Relaxed structures: Fm-3m KCl(100) on F-43m TbNiSb(100)

2 cells of KCl(100) on 2 of TbNiSb(100), with [010] along [001]; the film is strained by +1.2% and +1.2% in the plane and +0.0% along its normal. The learned potential PET-MAD placed the film on the substrate, for up to three pairs of terminations. DFT then relaxed up to 6 Å on each side of the interface, with the rest of the substrate held and the rest of the film rigid, and the same atoms of each slab alone.

The interface (12 Cl, 12 K, 14 Ni, 14 Sb and 14 Tb atoms), relaxed in r2SCAN+rVV10:
66
Lattice="4.466 4.466 0 -4.466 4.466 0 0 0 53.76" pbc="T T F"
Ni -2.232 4.469 7.444
Sb -2.236 2.243 8.577
Tb 0.083 4.469 8.624
Tb 4.379 4.469 8.624
Sb -2.235 6.692 8.575
Ni 0 2.236 10.193
Ni 0 6.702 10.193
Tb -2.235 2.24 11.754
Sb 0.006 4.465 11.757
Sb 4.456 4.467 11.757
Tb -2.233 6.692 11.754
Ni -2.233 4.466 13.32
Ni 2.233 4.466 13.32
Tb 0 0 14.899
Sb -2.233 2.233 14.899
Sb 2.233 2.233 14.899
Tb 0 4.466 14.899
Ni 0 2.233 16.478
Ni 0 6.699 16.478
Sb 0 0 18.058
Tb -2.233 2.233 18.058
Tb 2.233 2.233 18.058
Sb 0 4.466 18.058
Ni -2.233 4.466 19.636
Ni 2.233 4.466 19.636
Tb 0 0 21.215
Sb -2.233 2.233 21.215
Sb 2.233 2.233 21.215
Tb 0 4.466 21.215
Ni 0 2.233 22.794
Ni 0 6.699 22.794
Tb -2.223 2.23 24.354
Tb 2.224 2.23 24.354
Sb 0 4.474 24.381
Sb 0 8.919 24.383
Ni -2.234 4.463 25.931
Ni 2.236 4.463 25.931
Sb -2.195 2.228 27.485
Sb 2.197 2.228 27.485
Tb 0.001 4.552 27.55
Tb 0.001 8.841 27.56
Ni 0.001 2.244 28.751
Cl 0.003 0.169 30.602
Cl 0.003 4.209 30.597
K -2.021 6.654 30.811
K 2.027 6.654 30.813
K 0.017 4.346 33.815
K -4.449 4.452 33.816
Cl -2.168 6.632 33.877
Cl 2.202 6.632 33.877
Cl 0.022 4.391 36.956
K -2.211 6.624 36.956
K 2.255 6.624 36.956
Cl 0.022 8.857 36.956
K 0.022 4.391 40.075
Cl -2.211 6.624 40.075
Cl 2.255 6.624 40.075
K 0.022 8.857 40.075
Cl 0.016 4.389 43.194
K -2.2 6.632 43.197
K 2.266 6.632 43.197
Cl 0.016 8.855 43.194
K 0.022 4.391 46.292
Cl -2.212 6.622 46.309
Cl 2.254 6.622 46.309
K 0.022 8.857 46.292

The strained slab of Fm-3m KCl(100) alone (12 Cl and 12 K atoms), relaxed in r2SCAN+rVV10:
24
Lattice="4.466 4.466 0 -4.466 4.466 0 0 0 28.8" pbc="T T F"
Cl 0.028 4.386 6.614
K -2.203 6.615 6.639
K 2.258 6.616 6.637
Cl 0.029 8.851 6.608
K 0.021 4.388 9.715
Cl -2.213 6.628 9.723
Cl 2.255 6.628 9.724
K 0.024 8.858 9.718
Cl 0.035 4.369 12.838
K -2.198 6.601 12.838
K 2.268 6.602 12.838
Cl 0.035 8.835 12.838
K 0.035 4.369 15.957
Cl -2.198 6.601 15.957
Cl 2.268 6.602 15.957
K 0.035 8.835 15.957
Cl 0.029 4.367 19.077
K -2.187 6.609 19.079
K 2.279 6.609 19.079
Cl 0.029 8.833 19.077
K 0.035 4.368 22.174
Cl -2.199 6.599 22.192
Cl 2.267 6.599 22.192
K 0.035 8.834 22.174
